Relaxed structures from a DFT study of Al substituting for Rh at the Σ3 (112)[1-10] symmetric tilt grain boundary in CsCl-type RhAl

They can include metastable forms and reference structures, such as a clean host or a free molecule. Learned potentials proposed many of the starting structures, and made any amorphous part.

A slab (96 Al and 96 Rh atoms), relaxed in r2SCAN with the first 24 atoms held:
192
Lattice="8.4246 5.159 0 -8.4246 5.159 0 0 0 41.01" pbc="T T F"
Rh -4.212 4.344 18.525
Rh 0 4.344 18.525
Rh 4.212 4.344 18.525
Rh 0 9.503 18.525
Al 0 1.785 18.557
Al -4.212 6.944 18.557
Al 0 6.944 18.557
Al 4.212 6.944 18.557
Rh -2.106 2.648 19.896
Rh 2.106 2.647 19.896
Al -6.318 5.22 19.896
Al -2.106 5.22 19.896
Al 2.106 5.22 19.896
Al 6.318 5.22 19.896
Rh -2.106 7.806 19.896
Rh 2.106 7.806 19.896
Al 0 1.784 21.236
Al -4.212 6.943 21.236
Al 0 6.943 21.236
Al 4.212 6.943 21.236
Rh -4.212 4.344 21.27
Rh 0 4.344 21.27
Rh 4.212 4.344 21.27
Rh 0 9.503 21.27
Al -4.215 3.416 6.512
Al -0.003 3.416 6.512
Al 4.21 3.416 6.512
Al -0.003 8.575 6.512
Rh -0.003 0.826 6.587
Rh -4.215 5.985 6.587
Rh -0.003 5.985 6.587
Rh 4.21 5.985 6.587
Al -2.11 1.668 7.526
Al 2.103 1.668 7.526
Al -2.11 6.827 7.526
Al 2.103 6.827 7.526
Rh -6.321 4.223 7.651
Rh -2.109 4.223 7.651
Rh 2.103 4.223 7.651
Rh 6.316 4.223 7.651
Rh -0.005 2.562 8.915
Al -4.217 5.147 8.858
Al -0.005 5.147 8.858
Al 4.208 5.147 8.858
Rh -4.217 7.721 8.915
Rh -0.005 7.721 8.915
Rh 4.208 7.721 8.915
Al -0.004 10.306 8.858
Al -2.111 3.434 10.038
Al 2.101 3.434 10.038
Al -2.111 8.593 10.038
Al 2.101 8.593 10.038
Rh -6.323 6.017 10.101
Rh -2.111 6.017 10.101
Rh 2.102 6.017 10.101
Rh 6.314 6.017 10.101
Al -0.004 1.717 11.294
Rh -4.216 4.296 11.304
Rh -0.004 4.295 11.304
Rh 4.208 4.296 11.304
Al -4.216 6.876 11.294
Al -0.004 6.876 11.294
Al 4.208 6.876 11.294
Rh -0.004 9.454 11.304
Rh -2.11 2.595 12.522
Rh 2.102 2.595 12.522
Al -6.322 5.167 12.501
Al -2.11 5.167 12.501
Al 2.103 5.167 12.501
Al 6.315 5.167 12.501
Rh -2.11 7.754 12.522
Rh 2.102 7.754 12.522
Rh -0.003 0.87 13.721
Al -4.215 3.457 13.72
Al -0.003 3.457 13.721
Al 4.209 3.457 13.721
Rh -4.215 6.029 13.721
Rh -0.003 6.029 13.721
Rh 4.209 6.029 13.721
Al -0.003 8.616 13.72
Al -2.108 1.74 14.947
Al 2.104 1.74 14.947
Rh -6.321 4.326 14.945
Rh -2.108 4.326 14.945
Rh 2.104 4.326 14.945
Rh 6.316 4.326 14.945
Al -2.108 6.899 14.947
Al 2.104 6.899 14.947
Rh -4.214 2.604 16.123
Rh -0.001 2.604 16.123
Rh 4.211 2.604 16.123
Rh -0.001 7.763 16.123
Al -0.002 0.031 16.169
Al -4.214 5.19 16.169
Al -0.002 5.19 16.169
Al 4.211 5.19 16.169
Al -2.107 3.475 17.413
Al 2.105 3.475 17.413
Rh -6.319 6.068 17.387
Rh -2.107 6.068 17.387
Rh 2.105 6.068 17.387
Rh 6.318 6.068 17.387
Al -2.107 8.634 17.413
Al 2.106 8.634 17.413
Al -2.107 3.473 22.377
Al 2.105 3.473 22.377
Rh -6.32 6.066 22.407
Rh -2.107 6.066 22.407
Rh 2.105 6.066 22.407
Rh 6.317 6.066 22.407
Al -2.107 8.632 22.377
Al 2.105 8.632 22.377
Al -0.002 0.029 23.625
Al -4.215 5.188 23.625
Al -0.002 5.188 23.625
Al 4.21 5.188 23.625
Rh -4.215 2.603 23.672
Rh -0.002 2.603 23.672
Rh 4.21 2.603 23.672
Rh -0.002 7.762 23.672
Al -2.109 1.735 24.842
Al 2.103 1.735 24.842
Al -2.11 6.894 24.842
Al 2.103 6.894 24.842
Rh -6.322 4.319 24.852
Rh -2.109 4.319 24.852
Rh 2.103 4.319 24.852
Rh 6.315 4.319 24.852
Rh -0.005 0.87 26.072
Al -4.217 3.455 26.076
Al -0.004 3.455 26.076
Al 4.208 3.455 26.076
Rh -4.217 6.029 26.072
Rh -0.005 6.029 26.072
Rh 4.208 6.029 26.072
Al -0.004 8.614 26.076
Rh -2.112 2.584 27.282
Rh 2.101 2.584 27.282
Al -6.324 5.164 27.283
Al -2.112 5.164 27.282
Al 2.1 5.164 27.283
Al 6.313 5.164 27.283
Rh -2.112 7.743 27.282
Rh 2.101 7.743 27.282
Al -0.006 1.718 28.511
Rh -4.219 4.305 28.49
Rh -0.007 4.305 28.49
Rh 4.205 4.305 28.49
Al -4.219 6.877 28.511
Al -0.006 6.877 28.511
Al 4.206 6.877 28.511
Rh -0.007 9.464 28.49
Al -2.113 3.426 29.715
Al 2.099 3.426 29.715
Rh -6.326 6.006 29.703
Rh -2.114 6.006 29.703
Rh 2.099 6.006 29.703
Rh 6.311 6.006 29.703
Al -2.113 8.585 29.715
Al 2.099 8.585 29.715
Rh -0.008 2.568 30.907
Rh -4.221 7.727 30.907
Rh -0.008 7.727 30.907
Rh 4.204 7.726 30.907
Al -4.22 5.145 30.973
Al -0.008 5.145 30.973
Al 4.204 5.145 30.973
Al -0.008 10.304 30.973
Rh -6.327 4.271 32.093
Rh -2.115 4.271 32.094
Rh 2.098 4.271 32.094
Rh 6.31 4.271 32.094
Al -2.114 1.697 32.152
Al 2.098 1.698 32.152
Al -2.114 6.856 32.152
Al 2.098 6.856 32.152
Rh -0.006 0.774 33.358
Rh -4.219 5.933 33.358
Rh -0.006 5.933 33.358
Rh 4.206 5.933 33.358
Al -4.22 3.378 33.483
Al -0.007 3.378 33.483
Al 4.205 3.378 33.483
Al -0.007 8.537 33.483
Rh -2.113 2.537 34.421
Rh 2.099 2.537 34.421
Rh -2.113 7.695 34.421
Rh 2.099 7.696 34.421
Al -6.325 5.126 34.496
Al -2.113 5.126 34.496
Al 2.1 5.126 34.496
Al 6.312 5.126 34.496

A slab (97 Al and 95 Rh atoms), relaxed in r2SCAN with the first 24 atoms held:
192
Lattice="8.4246 5.159 0 -8.4246 5.159 0 0 0 41.01" pbc="T T F"
Rh -4.213 4.344 18.525
Rh 0 4.344 18.525
Rh 4.213 4.344 18.525
Rh 0 9.503 18.525
Al 0 1.785 18.557
Al -4.212 6.944 18.557
Al 0 6.944 18.557
Al 4.212 6.944 18.557
Rh -2.107 2.648 19.896
Rh 2.106 2.648 19.896
Al -6.319 5.22 19.896
Al -2.106 5.22 19.896
Al 2.106 5.22 19.896
Al 6.318 5.22 19.896
Rh -2.106 7.807 19.896
Rh 2.106 7.807 19.896
Al 0 1.784 21.236
Al -4.212 6.943 21.236
Al 0 6.943 21.236
Al 4.212 6.943 21.236
Rh -4.213 4.344 21.27
Rh 0 4.344 21.27
Rh 4.213 4.344 21.27
Rh 0 9.503 21.27
Al 0.001 3.416 6.515
Al -0.017 8.575 6.515
Rh -0.028 0.829 6.604
Al 4.206 3.459 6.59
Al -4.219 3.624 6.561
Rh 0.015 5.987 6.604
Rh -4.219 6.075 6.588
Al 2.083 1.669 7.532
Al -2.095 6.829 7.532
Al -2.129 1.644 7.557
Rh -6.325 4.208 7.644
Rh -2.115 4.208 7.645
Al 2.115 6.803 7.559
Rh 2.12 4.239 7.677
Rh 6.29 4.24 7.678
Al 4.205 5.177 8.763
Rh 4.205 7.693 8.848
Rh -0.01 2.565 8.927
Rh 4.205 2.575 8.938
Al -0.009 5.149 8.867
Al -4.22 5.174 8.868
Rh -0.004 7.724 8.927
Al -0.005 10.308 8.868
Al -2.121 3.436 10.037
Al 2.108 8.595 10.037
Al 2.1 3.436 10.053
Rh -6.326 6.018 10.098
Rh -2.111 6.018 10.097
Rh 2.114 6.017 10.097
Rh 6.296 6.018 10.096
Al -2.114 8.595 10.053
Al -0.013 1.718 11.297
Rh -4.218 4.302 11.304
Rh -0.004 4.302 11.306
Rh 4.206 4.303 11.304
Al -4.218 6.881 11.306
Al 0.001 6.878 11.297
Al 4.206 6.883 11.28
Rh -0.009 9.462 11.306
Rh -2.114 2.6 12.515
Rh 2.099 2.595 12.522
Al -6.324 5.172 12.502
Al -2.11 5.172 12.503
Al 2.104 5.171 12.502
Al 6.31 5.171 12.502
Rh -2.109 7.755 12.523
Rh 2.104 7.759 12.515
Rh -0.006 0.874 13.723
Al -4.216 3.462 13.721
Al -0.005 3.461 13.721
Al 4.208 3.464 13.717
Rh -4.216 6.035 13.727
Rh -0.002 6.033 13.722
Rh 4.208 6.036 13.719
Al -0.004 8.619 13.721
Al -2.11 1.743 14.947
Al 2.103 1.743 14.95
Rh -6.322 4.328 14.944
Rh -2.109 4.328 14.944
Rh 2.104 4.328 14.944
Rh 6.315 4.329 14.944
Al -2.109 6.902 14.95
Al 2.104 6.901 14.947
Rh -4.215 2.606 16.122
Rh -0.003 2.606 16.123
Rh 4.21 2.608 16.124
Rh -0.002 7.765 16.123
Al -0.003 0.033 16.169
Al -4.215 5.192 16.171
Al -0.002 5.191 16.169
Al 4.21 5.192 16.168
Al -2.107 3.475 17.414
Al 2.106 3.476 17.413
Rh -6.32 6.068 17.386
Rh -2.107 6.068 17.387
Rh 2.105 6.069 17.387
Rh 6.317 6.069 17.387
Al -2.107 8.635 17.413
Al 2.105 8.635 17.414
Al -2.107 3.476 22.378
Al 2.105 3.475 22.377
Rh -6.32 6.069 22.406
Rh -2.107 6.069 22.406
Rh 2.105 6.069 22.406
Rh 6.317 6.07 22.406
Al -2.107 8.635 22.377
Al 2.105 8.635 22.377
Al -0.002 0.034 23.625
Al -4.215 5.193 23.625
Al -0.003 5.193 23.625
Al 4.21 5.193 23.623
Rh -4.215 2.608 23.671
Rh -0.002 2.608 23.672
Rh 4.21 2.607 23.671
Rh -0.002 7.767 23.672
Al -2.109 1.743 24.84
Al 2.103 1.742 24.84
Al -2.11 6.901 24.84
Al 2.102 6.902 24.841
Rh -6.322 4.326 24.853
Rh -2.11 4.326 24.852
Rh 2.103 4.327 24.851
Rh 6.316 4.327 24.851
Rh -0.004 0.88 26.073
Al -4.217 3.464 26.075
Al -0.004 3.464 26.076
Al 4.208 3.462 26.069
Rh -4.217 6.038 26.073
Rh -0.005 6.038 26.073
Rh 4.208 6.039 26.068
Al -0.004 8.623 26.076
Rh -2.111 2.596 27.282
Rh 2.101 2.594 27.28
Al -6.324 5.175 27.284
Al -2.111 5.176 27.283
Al 2.1 5.175 27.28
Al 6.314 5.175 27.279
Rh -2.111 7.753 27.28
Rh 2.1 7.755 27.282
Al -0.004 1.733 28.512
Rh -4.219 4.317 28.494
Rh -0.006 4.318 28.493
Rh 4.206 4.315 28.478
Al -4.218 6.89 28.512
Al -0.009 6.892 28.512
Al 4.206 6.889 28.503
Rh -0.007 9.478 28.493
Al -2.111 3.441 29.716
Al 2.1 3.44 29.716
Rh -6.328 6.018 29.709
Rh -2.111 6.018 29.709
Rh 2.097 6.021 29.702
Rh 6.313 6.021 29.702
Al -2.114 8.599 29.715
Al 2.097 8.6 29.716
Rh -0.003 2.588 30.912
Rh 4.204 2.588 30.904
Al 4.204 5.145 30.931
Rh -0.013 7.747 30.912
Rh 4.205 7.731 30.908
Al -4.22 5.163 30.963
Al -0.005 5.16 30.978
Al 8.414 5.16 30.978
Al -2.104 1.699 32.143
Rh -6.334 4.269 32.109
Rh -2.106 4.27 32.109
Rh 2.111 4.289 32.103
Rh 6.295 4.29 32.102
Al 2.087 6.857 32.142
Al 2.097 1.711 32.157
Al -2.114 6.872 32.157
Rh 4.203 5.942 33.333
Rh -4.221 5.972 33.332
Rh -0.006 0.794 33.357
Al -4.219 3.467 33.383
Rh -0.011 5.953 33.357
Al 0.003 3.398 33.505
Al 4.205 3.389 33.51
Al -0.019 8.559 33.504
Rh 2.098 2.544 34.433
Rh -2.113 7.702 34.431
Rh -2.147 2.509 34.463
Al -6.292 5.116 34.538
Al -2.152 5.113 34.541
Al 2.057 5.12 34.517
Al 6.351 5.119 34.516
Rh 2.133 7.668 34.462
Al 4.206 7.173 35.581

A slab (97 Al and 95 Rh atoms), relaxed in r2SCAN with the first 24 atoms held:
192
Lattice="8.4246 5.159 0 -8.4246 5.159 0 0 0 41.01" pbc="T T F"
Rh -4.213 4.344 18.525
Rh 0 4.344 18.525
Rh 4.213 4.344 18.525
Rh 0 9.503 18.525
Al 0 1.785 18.557
Al -4.212 6.944 18.557
Al 0 6.944 18.557
Al 4.212 6.944 18.557
Rh -2.107 2.648 19.896
Rh 2.106 2.648 19.896
Al -6.319 5.22 19.896
Al -2.106 5.22 19.896
Al 2.106 5.22 19.896
Al 6.318 5.22 19.896
Rh -2.106 7.807 19.896
Rh 2.106 7.807 19.896
Al 0 1.784 21.236
Al -4.212 6.943 21.236
Al 0 6.943 21.236
Al 4.212 6.943 21.236
Rh -4.213 4.344 21.27
Rh 0 4.344 21.27
Rh 4.213 4.344 21.27
Rh 0 9.503 21.27
Al -4.219 3.421 6.512
Al -0.007 3.421 6.512
Al 4.205 3.421 6.512
Al -0.007 8.58 6.512
Rh -0.007 0.831 6.586
Rh -4.219 5.99 6.586
Rh -0.007 5.99 6.586
Rh 4.205 5.99 6.586
Al -2.114 1.673 7.526
Al 2.099 1.673 7.525
Al -2.114 6.832 7.525
Al 2.099 6.832 7.526
Rh -6.325 4.229 7.65
Rh -2.113 4.229 7.65
Rh 2.099 4.229 7.65
Rh 6.311 4.229 7.65
Rh -0.009 2.567 8.915
Al -4.221 5.152 8.857
Al -0.008 5.152 8.857
Al 4.204 5.152 8.857
Rh -4.221 7.726 8.915
Rh -0.009 7.726 8.915
Rh 4.204 7.726 8.915
Al -0.008 10.311 8.857
Al -2.114 3.439 10.037
Al 2.098 3.439 10.037
Al -2.114 8.598 10.037
Al 2.098 8.598 10.037
Rh -6.327 6.022 10.1
Rh -2.114 6.022 10.1
Rh 2.098 6.022 10.1
Rh 6.31 6.022 10.101
Al -0.007 1.721 11.294
Rh -4.22 4.3 11.304
Rh -0.008 4.3 11.304
Rh 4.205 4.3 11.304
Al -4.22 6.88 11.294
Al -0.007 6.88 11.294
Al 4.205 6.88 11.294
Rh -0.008 9.459 11.304
Rh -2.113 2.599 12.521
Rh 2.099 2.599 12.521
Al -6.325 5.171 12.501
Al -2.112 5.171 12.501
Al 2.1 5.171 12.501
Al 6.312 5.171 12.501
Rh -2.113 7.758 12.521
Rh 2.099 7.758 12.521
Rh -0.005 0.873 13.721
Al -4.218 3.46 13.72
Al -0.005 3.46 13.72
Al 4.207 3.46 13.72
Rh -4.218 6.032 13.721
Rh -0.005 6.032 13.721
Rh 4.207 6.032 13.721
Al -0.005 8.619 13.72
Al -2.11 1.742 14.947
Al 2.102 1.742 14.947
Rh -6.322 4.328 14.945
Rh -2.11 4.328 14.945
Rh 2.102 4.328 14.945
Rh 6.314 4.328 14.945
Al -2.11 6.901 14.947
Al 2.102 6.901 14.947
Rh -4.215 2.606 16.123
Rh -0.003 2.605 16.123
Rh 4.21 2.605 16.123
Rh -0.003 7.764 16.123
Al -0.003 0.032 16.169
Al -4.215 5.191 16.169
Al -0.003 5.191 16.169
Al 4.209 5.191 16.169
Al -2.107 3.475 17.413
Al 2.105 3.475 17.413
Rh -6.32 6.068 17.387
Rh -2.107 6.068 17.387
Rh 2.105 6.068 17.386
Rh 6.317 6.068 17.387
Al -2.107 8.634 17.413
Al 2.105 8.634 17.413
Al -2.107 3.476 22.378
Al 2.105 3.476 22.377
Rh -6.32 6.07 22.407
Rh -2.108 6.07 22.406
Rh 2.104 6.069 22.406
Rh 6.318 6.069 22.407
Al -2.107 8.635 22.378
Al 2.105 8.635 22.378
Al -0.002 0.033 23.625
Al -4.215 5.193 23.624
Al -0.003 5.192 23.625
Al 4.209 5.195 23.624
Rh -4.215 2.61 23.671
Rh -0.002 2.607 23.672
Rh 4.21 2.61 23.671
Rh -0.002 7.766 23.672
Al -2.109 1.744 24.841
Al 2.103 1.743 24.841
Al -2.11 6.902 24.841
Al 2.102 6.902 24.84
Rh -6.322 4.328 24.853
Rh -2.109 4.327 24.853
Rh 2.102 4.327 24.853
Rh 6.315 4.327 24.852
Rh -0.003 0.877 26.074
Al -4.217 3.466 26.076
Al -0.005 3.463 26.076
Al 4.207 3.467 26.072
Rh -4.217 6.041 26.068
Rh -0.007 6.037 26.074
Rh 4.207 6.044 26.066
Al -0.005 8.622 26.075
Rh -2.108 2.593 27.282
Rh 2.101 2.595 27.283
Al -6.321 5.174 27.287
Al -2.116 5.174 27.287
Al 2.1 5.177 27.28
Al 6.312 5.177 27.28
Rh -2.113 7.753 27.283
Rh 2.095 7.752 27.281
Al 0 1.726 28.511
Rh -4.22 4.314 28.484
Rh -0.006 4.315 28.494
Rh 4.206 4.33 28.477
Al -4.22 6.888 28.506
Al -0.014 6.885 28.511
Al 4.205 6.897 28.508
Rh -0.009 9.475 28.495
Al -2.109 3.44 29.716
Al 2.104 3.439 29.714
Rh -6.314 6.014 29.709
Rh -2.127 6.014 29.709
Rh 2.097 6.018 29.709
Rh 6.311 6.018 29.71
Al -2.12 8.598 29.715
Al 2.093 8.599 29.717
Rh -4.223 2.608 30.902
Rh 0.011 2.566 30.902
Rh 4.203 2.587 30.9
Rh -0.029 7.725 30.901
Al -4.221 5.186 31.027
Al -0.01 5.151 30.968
Al 4.202 5.169 30.956
Al -0.008 10.31 30.968
Al -2.112 1.716 32.142
Rh -6.324 4.3 32.094
Rh -2.121 4.298 32.092
Rh 2.086 4.261 32.116
Rh 6.318 4.261 32.117
Al 2.091 6.874 32.143
Al 2.152 1.683 32.171
Al -2.171 6.841 32.171
Rh -0.025 0.791 33.347
Rh 0.003 5.951 33.347
Rh 4.201 5.978 33.318
Al -4.222 3.416 33.426
Al -0.034 3.383 33.444
Al 4.202 3.458 33.391
Al 0.012 8.541 33.447
Rh -2.141 2.59 34.413
Rh 2.12 7.752 34.414
Rh 2.115 2.495 34.467
Al -6.393 5.128 34.517
Al -2.056 5.127 34.512
Al 2.144 5.158 34.51
Al 6.256 5.154 34.512
Rh -2.139 7.653 34.467
Al -4.224 7 35.43

A slab (97 Al and 95 Rh atoms), relaxed in r2SCAN with the first 24 atoms held:
192
Lattice="8.4246 5.159 0 -8.4246 5.159 0 0 0 41.01" pbc="T T F"
Rh -4.213 4.344 18.525
Rh 0 4.344 18.525
Rh 4.213 4.344 18.525
Rh 0 9.503 18.525
Al 0 1.785 18.557
Al -4.212 6.944 18.557
Al 0 6.944 18.557
Al 4.212 6.944 18.557
Rh -2.107 2.648 19.896
Rh 2.106 2.648 19.896
Al -6.319 5.22 19.896
Al -2.106 5.22 19.896
Al 2.106 5.22 19.896
Al 6.318 5.22 19.896
Rh -2.106 7.807 19.896
Rh 2.106 7.807 19.896
Al 0 1.784 21.236
Al -4.212 6.943 21.236
Al 0 6.943 21.236
Al 4.212 6.943 21.236
Rh -4.213 4.344 21.27
Rh 0 4.344 21.27
Rh 4.213 4.344 21.27
Rh 0 9.503 21.27
Al 4.207 5.805 6.307
Al -4.222 3.371 6.436
Al 4.202 3.165 6.509
Al 0.006 3.44 6.513
Al -0.029 8.598 6.514
Rh -0.007 0.839 6.588
Rh -4.221 5.894 6.595
Rh -0.012 5.997 6.589
Al 2.101 1.647 7.512
Al -2.119 6.809 7.511
Al -2.057 1.712 7.578
Rh -6.323 4.197 7.65
Rh 2.221 4.306 7.588
Rh 6.182 4.31 7.588
Al 2.038 6.867 7.579
Rh -2.123 4.198 7.652
Al -0.013 5.152 8.848
Al -0.006 10.31 8.848
Rh 0.035 2.586 8.904
Al -4.222 5.112 8.87
Al 4.202 5.119 8.936
Rh 4.203 7.644 8.877
Rh -4.221 7.706 8.916
Rh -0.054 7.745 8.905
Al -2.115 3.442 10.034
Al 2.11 3.445 10.03
Al -2.127 8.604 10.03
Al 2.098 8.601 10.033
Rh -6.323 6.025 10.095
Rh -2.118 6.025 10.094
Rh 2.086 6.022 10.093
Rh 6.321 6.022 10.092
Al 0.002 1.724 11.294
Rh -4.22 4.296 11.306
Rh -0.002 4.301 11.294
Rh 4.205 4.295 11.32
Al -4.219 6.869 11.304
Al -0.017 6.883 11.294
Al 4.205 6.883 11.296
Rh -0.013 9.461 11.294
Rh -2.11 2.597 12.51
Rh 2.102 2.599 12.522
Al -6.326 5.172 12.498
Al -2.111 5.172 12.499
Al 2.095 5.171 12.505
Al 6.317 5.172 12.505
Rh -2.115 7.758 12.523
Rh 2.098 7.757 12.51
Rh -0.004 0.873 13.719
Al -4.217 3.459 13.722
Al -0.004 3.461 13.719
Al 4.208 3.457 13.733
Rh -4.217 6.033 13.728
Rh -0.006 6.032 13.719
Rh 4.207 6.033 13.718
Al -0.006 8.619 13.719
Al -2.109 1.742 14.946
Al 2.103 1.742 14.949
Rh -6.322 4.326 14.941
Rh -2.11 4.326 14.941
Rh 2.103 4.329 14.945
Rh 6.315 4.329 14.946
Al -2.11 6.901 14.949
Al 2.101 6.901 14.946
Rh -4.215 2.605 16.122
Rh -0.002 2.606 16.121
Rh 4.21 2.607 16.127
Rh -0.003 7.765 16.122
Al -0.002 0.033 16.169
Al -4.215 5.19 16.171
Al -0.004 5.192 16.169
Al 4.21 5.192 16.17
Al -2.107 3.475 17.413
Al 2.104 3.476 17.415
Rh -6.32 6.068 17.386
Rh -2.107 6.068 17.387
Rh 2.104 6.069 17.387
Rh 6.317 6.069 17.387
Al -2.106 8.635 17.415
Al 2.105 8.634 17.413
Al -2.107 3.475 22.377
Al 2.106 3.475 22.377
Rh -6.32 6.068 22.406
Rh -2.107 6.068 22.406
Rh 2.105 6.068 22.406
Rh 6.317 6.068 22.407
Al -2.107 8.634 22.377
Al 2.105 8.634 22.377
Al -0.002 0.033 23.624
Al -4.215 5.191 23.624
Al -0.002 5.191 23.624
Al 4.21 5.191 23.624
Rh -4.214 2.607 23.671
Rh -0.002 2.607 23.671
Rh 4.21 2.606 23.671
Rh -0.002 7.766 23.671
Al -2.109 1.741 24.84
Al 2.103 1.741 24.84
Al -2.109 6.9 24.84
Al 2.103 6.9 24.84
Rh -6.321 4.325 24.851
Rh -2.109 4.324 24.851
Rh 2.103 4.324 24.851
Rh 6.315 4.324 24.851
Rh -0.004 0.877 26.07
Al -4.216 3.462 26.074
Al -0.004 3.462 26.074
Al 4.208 3.462 26.074
Rh -4.217 6.036 26.07
Rh -0.004 6.036 26.07
Rh 4.208 6.036 26.07
Al -0.004 8.621 26.074
Rh -2.111 2.592 27.28
Rh 2.101 2.592 27.28
Al -6.324 5.172 27.281
Al -2.111 5.172 27.281
Al 2.101 5.172 27.281
Al 6.313 5.172 27.281
Rh -2.111 7.751 27.28
Rh 2.101 7.751 27.28
Al -0.006 1.727 28.509
Rh -4.219 4.315 28.488
Rh -0.006 4.315 28.488
Rh 4.206 4.315 28.488
Al -4.218 6.886 28.509
Al -0.006 6.886 28.509
Al 4.206 6.886 28.509
Rh -0.006 9.474 28.488
Al -2.113 3.436 29.713
Al 2.099 3.437 29.713
Rh -6.325 6.016 29.701
Rh -2.113 6.016 29.701
Rh 2.099 6.016 29.701
Rh 6.312 6.016 29.701
Al -2.113 8.595 29.713
Al 2.099 8.595 29.713
Rh -0.007 2.579 30.905
Rh 4.205 2.579 30.905
Rh -0.008 7.738 30.905
Rh 4.205 7.738 30.905
Al -4.22 5.156 30.971
Al -0.007 5.156 30.971
Al 4.205 5.156 30.971
Al 8.417 5.156 30.971
Al -2.114 1.709 32.15
Al 2.099 1.709 32.15
Rh -6.326 4.283 32.091
Rh -2.114 4.283 32.091
Rh 2.098 4.283 32.091
Rh 6.311 4.283 32.091
Al -2.114 6.868 32.15
Al 2.099 6.868 32.15
Rh -0.006 0.787 33.356
Rh -4.218 5.946 33.356
Rh -0.006 5.946 33.356
Rh 4.207 5.946 33.356
Al -4.219 3.39 33.481
Al -0.006 3.39 33.481
Al 4.206 3.39 33.481
Al -0.006 8.549 33.481
Rh -2.112 2.55 34.419
Rh 2.1 2.55 34.419
Rh -2.112 7.709 34.419
Rh 2.1 7.709 34.419
Al -6.324 5.138 34.493
Al -2.112 5.138 34.493
Al 2.101 5.138 34.493
Al 6.313 5.138 34.493
